Relaxed surfaces of Bi2Ge3S6 (R3m)

Miller indices refer to the conventional cell with roughly a = 3.9 Å, c = 62.4 Å. A slab's termination, or an adsorbate's site, needn't be the most stable one. Unless it was free, the lattice is the bulk crystal's, which may come from another functional.

A (0001) slab (2 Bi, 3 Ge and 6 S atoms), relaxed in RPBE with the first 8 atoms held:
11
Lattice="3.808 0 0 -1.904 3.2979 0 0 0 31.7265" pbc="T T F"
S 0 0 2.921
Ge 1.904 1.099 4.168
S 0 2.199 9.321
Bi 0 0 10.951
S 1.904 1.099 12.952
Bi 0 2.199 14.899
S 0 0 16.567
Ge 1.904 1.099 18.642
S 0 2.199 19.854
Ge 0 0 24.581
S 1.904 1.099 25.826

A (0001) slab with C added as an adsorbate (6 Bi, 1 C, 9 Ge and 18 S atoms), relaxed in RPBE with the first 24 atoms held:
34
Lattice="0 6.5957 0 -5.7121 3.2979 0 0 0 31.7265" pbc="T T F"
S 0 0 2.921
S -1.904 3.298 2.921
S -3.808 6.596 2.921
Ge -1.904 1.099 4.168
Ge -3.808 4.397 4.168
Ge 0 4.397 4.168
S -3.808 2.199 9.321
S 0 2.199 9.321
S -1.904 5.496 9.321
Bi 0 0 10.951
Bi -1.904 3.298 10.951
Bi -3.808 6.596 10.951
S -1.904 1.099 12.952
S -3.808 4.397 12.952
S 0 4.397 12.952
Bi -3.808 2.199 14.899
Bi 0 2.199 14.899
Bi -1.904 5.496 14.899
S 0 0 16.567
S -1.904 3.298 16.567
S -3.808 6.596 16.567
Ge -1.904 1.099 18.642
Ge -3.808 4.397 18.642
Ge 0 4.397 18.642
S -3.808 2.198 19.855
S -0.001 2.199 19.851
S -1.904 5.497 19.854
Ge -0.059 0.606 24.523
Ge -4.026 7.322 24.7
Ge -2.054 3.441 25.144
C -5.054 8.904 25.562
S -1.967 1.197 26.006
S -4.218 3.68 26.429
S -0.009 4.22 26.525

A (0001) slab with C added as an adsorbate (6 Bi, 1 C, 9 Ge and 18 S atoms), relaxed in RPBE with the first 24 atoms held:
34
Lattice="0 6.5957 0 -5.7121 3.2979 0 0 0 31.7265" pbc="T T F"
S -1.904 1.099 3.401
S -3.808 4.397 3.401
S 0 4.397 3.401
Ge 0 0 4.647
Ge -1.904 3.298 4.647
Ge -3.808 6.596 4.647
S -3.808 2.199 9.34
S 0 2.199 9.34
S -1.904 5.496 9.34
Ge -1.904 1.099 10.585
Ge -3.808 4.397 10.585
Ge 0 4.397 10.585
S 0 0 12.66
S -1.904 3.298 12.66
S -3.808 6.596 12.66
Bi -3.808 2.199 14.327
Bi 0 2.199 14.327
Bi -1.904 5.496 14.327
S -1.904 1.099 16.274
S -3.808 4.397 16.274
S 0 4.397 16.274
Bi 0 0 18.275
Bi -1.904 3.298 18.275
Bi -3.808 6.596 18.275
S -3.808 2.199 19.864
S 0 2.199 19.863
S -1.904 5.496 19.863
Ge -0.219 2.634 25.466
Ge -2.698 4.765 25.461
Ge -3.044 8.244 25.517
C -4.172 3.303 25.728
S -0.025 0.263 26.166
S -3.874 6.415 26.852
S -1.865 3.122 27.13

A (0001) slab (6 Bi, 9 Ge and 18 S atoms), relaxed in RPBE with the first 24 atoms held:
33
Lattice="0 6.5957 0 -5.7121 3.2979 0 0 0 31.7265" pbc="T T F"
S 0 0 2.921
S -1.904 3.298 2.921
S -3.808 6.596 2.921
Ge -1.904 1.099 4.168
Ge -3.808 4.397 4.168
Ge 0 4.397 4.168
S -3.808 2.199 9.321
S 0 2.199 9.321
S -1.904 5.496 9.321
Bi 0 0 10.951
Bi -1.904 3.298 10.951
Bi -3.808 6.596 10.951
S -1.904 1.099 12.952
S -3.808 4.397 12.952
S 0 4.397 12.952
Bi -3.808 2.199 14.899
Bi 0 2.199 14.899
Bi -1.904 5.496 14.899
S 0 0 16.567
S -1.904 3.298 16.567
S -3.808 6.596 16.567
Ge -1.904 1.099 18.642
Ge -3.808 4.397 18.642
Ge 0 4.397 18.642
S -3.808 2.199 19.855
S 0 2.198 19.855
S -1.904 5.497 19.855
Ge -0.148 0.114 24.886
Ge -2.056 3.41 24.881
Ge -3.968 6.713 24.886
S -2.057 1.214 26.132
S -3.957 4.512 26.133
S -0.152 4.507 26.137

A (0001) slab with H added as an adsorbate (6 Bi, 9 Ge, 1 H and 18 S atoms), relaxed in RPBE with the first 24 atoms held:
34
Lattice="0 6.5957 0 -5.7121 3.2979 0 0 0 31.7265" pbc="T T F"
S 0 0 2.921
S -1.904 3.298 2.921
S -3.808 6.596 2.921
Ge -1.904 1.099 4.168
Ge -3.808 4.397 4.168
Ge 0 4.397 4.168
S -3.808 2.199 9.321
S 0 2.199 9.321
S -1.904 5.496 9.321
Bi 0 0 10.951
Bi -1.904 3.298 10.951
Bi -3.808 6.596 10.951
S -1.904 1.099 12.952
S -3.808 4.397 12.952
S 0 4.397 12.952
Bi -3.808 2.199 14.899
Bi 0 2.199 14.899
Bi -1.904 5.496 14.899
S 0 0 16.567
S -1.904 3.298 16.567
S -3.808 6.596 16.567
Ge -1.904 1.099 18.642
Ge -3.808 4.397 18.642
Ge 0 4.397 18.642
S -3.759 2.17 19.935
S 0 2.256 19.935
S -1.953 5.468 19.935
H 0 0 21.376
Ge -1.904 3.298 22.268
Ge -3.808 6.596 22.268
Ge 0 0 22.907
S -1.873 1.082 23.665
S -3.839 4.38 23.665
S 0 4.432 23.665

A (0001) slab with H added as an adsorbate (6 Bi, 9 Ge, 1 H and 18 S atoms), relaxed in RPBE with the first 24 atoms held:
34
Lattice="0 6.5957 0 -5.7121 3.2979 0 0 0 31.7265" pbc="T T F"
S -1.904 1.099 3.401
S -3.808 4.397 3.401
S 0 4.397 3.401
Ge 0 0 4.647
Ge -1.904 3.298 4.647
Ge -3.808 6.596 4.647
S -3.808 2.199 9.34
S 0 2.199 9.34
S -1.904 5.496 9.34
Ge -1.904 1.099 10.585
Ge -3.808 4.397 10.585
Ge 0 4.397 10.585
S 0 0 12.66
S -1.904 3.298 12.66
S -3.808 6.596 12.66
Bi -3.808 2.199 14.327
Bi 0 2.199 14.327
Bi -1.904 5.496 14.327
S -1.904 1.099 16.274
S -3.808 4.397 16.274
S 0 4.397 16.274
Bi 0 0 18.275
Bi -1.904 3.298 18.275
Bi -3.808 6.596 18.275
S -3.808 2.199 19.863
S 0 2.199 19.863
S -1.904 5.496 19.863
H -4.265 8.605 24.785
Ge -3.832 3.735 25.587
Ge -1.869 7.376 25.62
Ge -5.335 7.638 25.86
S -1.927 2.894 26.781
S -3.637 6.437 26.949
S -5.612 9.659 27.084

A (0001) slab with H added as an adsorbate (6 Bi, 9 Ge, 1 H and 18 S atoms), relaxed in RPBE with the first 24 atoms held:
34
Lattice="0 6.5957 0 -5.7121 3.2979 0 0 0 31.7265" pbc="T T F"
S 0 0 2.921
S -1.904 3.298 2.921
S -3.808 6.596 2.921
Ge -1.904 1.099 4.168
Ge -3.808 4.397 4.168
Ge 0 4.397 4.168
S -3.808 2.199 9.321
S 0 2.199 9.321
S -1.904 5.496 9.321
Bi 0 0 10.951
Bi -1.904 3.298 10.951
Bi -3.808 6.596 10.951
S -1.904 1.099 12.952
S -3.808 4.397 12.952
S 0 4.397 12.952
Bi -3.808 2.199 14.899
Bi 0 2.199 14.899
Bi -1.904 5.496 14.899
S 0 0 16.567
S -1.904 3.298 16.567
S -3.808 6.596 16.567
Ge -1.904 1.099 18.642
Ge -3.808 4.397 18.642
Ge 0 4.397 18.642
S -0.004 2.191 19.86
S -3.816 8.795 19.86
S -1.795 5.56 20.12
Ge -0.35 6.394 22.164
Ge -2.026 3.236 22.336
Ge -3.922 6.521 22.336
S -0.185 4.333 23.496
S -2.052 7.567 23.496
S -3.717 4.45 23.863
H -2.855 4.947 24.788

A (0001) slab (6 Bi, 9 Ge and 18 S atoms), relaxed in RPBE with the first 24 atoms held:
33
Lattice="0 6.5957 0 -5.7121 3.2979 0 0 0 31.7265" pbc="T T F"
S -1.904 1.099 3.401
S -3.808 4.397 3.401
S 0 4.397 3.401
Ge 0 0 4.647
Ge -1.904 3.298 4.647
Ge -3.808 6.596 4.647
S -3.808 2.199 9.34
S 0 2.199 9.34
S -1.904 5.496 9.34
Ge -1.904 1.099 10.585
Ge -3.808 4.397 10.585
Ge 0 4.397 10.585
S 0 0 12.66
S -1.904 3.298 12.66
S -3.808 6.596 12.66
Bi -3.808 2.199 14.327
Bi 0 2.199 14.327
Bi -1.904 5.496 14.327
S -1.904 1.099 16.274
S -3.808 4.397 16.274
S 0 4.397 16.274
Bi 0 0 18.275
Bi -1.904 3.298 18.275
Bi -3.808 6.596 18.275
S -3.808 2.199 19.863
S 0 2.199 19.862
S -1.904 5.496 19.862
Ge -3.705 4.089 25.671
Ge -5.604 7.391 25.672
Ge -1.796 7.388 25.67
S -1.8 2.99 26.917
S -3.701 6.29 26.918
S -5.606 9.587 26.924

A (0001) slab with OH added as an adsorbate (6 Bi, 9 Ge, 1 H, 1 O and 18 S atoms), relaxed in RPBE with the first 24 atoms held:
35
Lattice="0 6.5957 0 -5.7121 3.2979 0 0 0 31.7265" pbc="T T F"
S 0 0 2.921
S -1.904 3.298 2.921
S -3.808 6.596 2.921
Ge -1.904 1.099 4.168
Ge -3.808 4.397 4.168
Ge 0 4.397 4.168
S -3.808 2.199 9.321
S 0 2.199 9.321
S -1.904 5.496 9.321
Bi 0 0 10.951
Bi -1.904 3.298 10.951
Bi -3.808 6.596 10.951
S -1.904 1.099 12.952
S -3.808 4.397 12.952
S 0 4.397 12.952
Bi -3.808 2.199 14.899
Bi 0 2.199 14.899
Bi -1.904 5.496 14.899
S 0 0 16.567
S -1.904 3.298 16.567
S -3.808 6.596 16.567
Ge -1.904 1.099 18.642
Ge -3.808 4.397 18.642
Ge 0 4.397 18.642
S -3.806 2.198 19.856
S 0 2.198 19.858
S -1.908 5.5 19.867
H -3.328 6.752 23.155
O -4.007 7.153 23.724
Ge -5.523 3.594 24.663
Ge -1.673 3.671 24.663
Ge -3.701 6.985 25.526
S -1.534 1.565 25.983
S -3.632 4.524 25.989
S -0.043 4.877 26.137

A (0001) slab with OH added as an adsorbate (6 Bi, 9 Ge, 1 H, 1 O and 18 S atoms), relaxed in RPBE with the first 24 atoms held:
35
Lattice="0 6.5957 0 -5.7121 3.2979 0 0 0 31.7265" pbc="T T F"
S 0 0 2.921
S -1.904 3.298 2.921
S -3.808 6.596 2.921
Ge -1.904 1.099 4.168
Ge -3.808 4.397 4.168
Ge 0 4.397 4.168
S -3.808 2.199 9.321
S 0 2.199 9.321
S -1.904 5.496 9.321
Bi 0 0 10.951
Bi -1.904 3.298 10.951
Bi -3.808 6.596 10.951
S -1.904 1.099 12.952
S -3.808 4.397 12.952
S 0 4.397 12.952
Bi -3.808 2.199 14.899
Bi 0 2.199 14.899
Bi -1.904 5.496 14.899
S 0 0 16.567
S -1.904 3.298 16.567
S -3.808 6.596 16.567
Ge -1.904 1.099 18.642
Ge -3.808 4.397 18.642
Ge 0 4.397 18.642
S -3.807 2.2 19.858
S -0.001 2.199 19.859
S -1.904 5.495 19.858
Ge -3.593 6.662 24.274
Ge -5.684 9.64 24.27
S -5.079 5.11 25.524
S -1.832 6.05 25.803
S -4.294 8.413 25.82
Ge -3.124 3.949 26.282
O -3.146 3.871 28.099
H -2.704 4.649 28.483

A (0001) slab with OH added as an adsorbate (6 Bi, 9 Ge, 1 H, 1 O and 18 S atoms), relaxed in RPBE with the first 24 atoms held:
35
Lattice="0 6.5957 0 -5.7121 3.2979 0 0 0 31.7265" pbc="T T F"
S 0 0 2.921
S -1.904 3.298 2.921
S -3.808 6.596 2.921
Ge -1.904 1.099 4.168
Ge -3.808 4.397 4.168
Ge 0 4.397 4.168
S -3.808 2.199 9.321
S 0 2.199 9.321
S -1.904 5.496 9.321
Bi 0 0 10.951
Bi -1.904 3.298 10.951
Bi -3.808 6.596 10.951
S -1.904 1.099 12.952
S -3.808 4.397 12.952
S 0 4.397 12.952
Bi -3.808 2.199 14.899
Bi 0 2.199 14.899
Bi -1.904 5.496 14.899
S 0 0 16.567
S -1.904 3.298 16.567
S -3.808 6.596 16.567
Ge -1.904 1.099 18.642
Ge -3.808 4.397 18.642
Ge 0 4.397 18.642
S -3.793 2.197 19.891
S -1.919 5.474 19.865
S -0.03 2.27 20.072
H -2.713 2.39 22.009
Ge -0.384 3.571 22.12
O -2.035 2.507 22.718
Ge -4.768 5.675 24.116
Ge -2.632 2.301 24.566
S -4.542 3.41 24.844
S -2.9 6.709 25.05
S -0.789 2.991 25.614

A (0001) slab with N added as an adsorbate (6 Bi, 9 Ge, 1 N and 18 S atoms), relaxed in RPBE with the first 24 atoms held:
34
Lattice="0 6.5957 0 -5.7121 3.2979 0 0 0 31.7265" pbc="T T F"
S -1.904 1.099 3.401
S -3.808 4.397 3.401
S 0 4.397 3.401
Ge 0 0 4.647
Ge -1.904 3.298 4.647
Ge -3.808 6.596 4.647
S -3.808 2.199 9.34
S 0 2.199 9.34
S -1.904 5.496 9.34
Ge -1.904 1.099 10.585
Ge -3.808 4.397 10.585
Ge 0 4.397 10.585
S 0 0 12.66
S -1.904 3.298 12.66
S -3.808 6.596 12.66
Bi -3.808 2.199 14.327
Bi 0 2.199 14.327
Bi -1.904 5.496 14.327
S -1.904 1.099 16.274
S -3.808 4.397 16.274
S 0 4.397 16.274
Bi 0 0 18.275
Bi -1.904 3.298 18.275
Bi -3.808 6.596 18.275
S -3.808 2.198 19.863
S 0 2.198 19.862
S -1.904 5.497 19.863
Ge -1.92 1.202 24.751
Ge -0.202 4.526 24.801
Ge -3.723 4.975 24.935
N -0.711 6.284 25.442
S -2.076 3.732 26.085
S -3.852 7.102 26.137
S -5.605 4.203 26.265

A (0001) slab with N added as an adsorbate (6 Bi, 9 Ge, 1 N and 18 S atoms), relaxed in RPBE with the first 24 atoms held:
34
Lattice="0 6.5957 0 -5.7121 3.2979 0 0 0 31.7265" pbc="T T F"
S -1.904 1.099 3.401
S -3.808 4.397 3.401
S 0 4.397 3.401
Ge 0 0 4.647
Ge -1.904 3.298 4.647
Ge -3.808 6.596 4.647
S -3.808 2.199 9.34
S 0 2.199 9.34
S -1.904 5.496 9.34
Ge -1.904 1.099 10.585
Ge -3.808 4.397 10.585
Ge 0 4.397 10.585
S 0 0 12.66
S -1.904 3.298 12.66
S -3.808 6.596 12.66
Bi -3.808 2.199 14.327
Bi 0 2.199 14.327
Bi -1.904 5.496 14.327
S -1.904 1.099 16.274
S -3.808 4.397 16.274
S 0 4.397 16.274
Bi 0 0 18.275
Bi -1.904 3.298 18.275
Bi -3.808 6.596 18.275
S -3.808 2.199 19.859
S 0 2.199 19.862
S -1.904 5.496 19.862
N -3.808 2.199 24.579
Ge -2.335 1.348 25.621
Ge -3.808 3.899 25.621
Ge -5.281 7.944 25.621
S -5.7 3.291 26.862
S -1.917 3.291 26.862
S -3.808 6.61 26.862

A (0001) slab with N added as an adsorbate (6 Bi, 9 Ge, 1 N and 18 S atoms), relaxed in RPBE with the first 24 atoms held:
34
Lattice="0 6.5957 0 -5.7121 3.2979 0 0 0 31.7265" pbc="T T F"
S 0 0 2.921
S -1.904 3.298 2.921
S -3.808 6.596 2.921
Ge -1.904 1.099 4.168
Ge -3.808 4.397 4.168
Ge 0 4.397 4.168
S -3.808 2.199 9.321
S 0 2.199 9.321
S -1.904 5.496 9.321
Bi 0 0 10.951
Bi -1.904 3.298 10.951
Bi -3.808 6.596 10.951
S -1.904 1.099 12.952
S -3.808 4.397 12.952
S 0 4.397 12.952
Bi -3.808 2.199 14.899
Bi 0 2.199 14.899
Bi -1.904 5.496 14.899
S 0 0 16.567
S -1.904 3.298 16.567
S -3.808 6.596 16.567
Ge -1.904 1.099 18.642
Ge -3.808 4.397 18.642
Ge 0 4.397 18.642
S -3.809 2.199 19.855
S 0 2.198 19.855
S -1.903 5.497 19.855
Ge 0 0.279 24.89
Ge -2.283 2.744 24.926
Ge -3.429 6.042 24.926
N 0 5.13 25.357
S 0 3.615 25.737
S -3.595 4.154 26.392
S -2.117 7.452 26.392
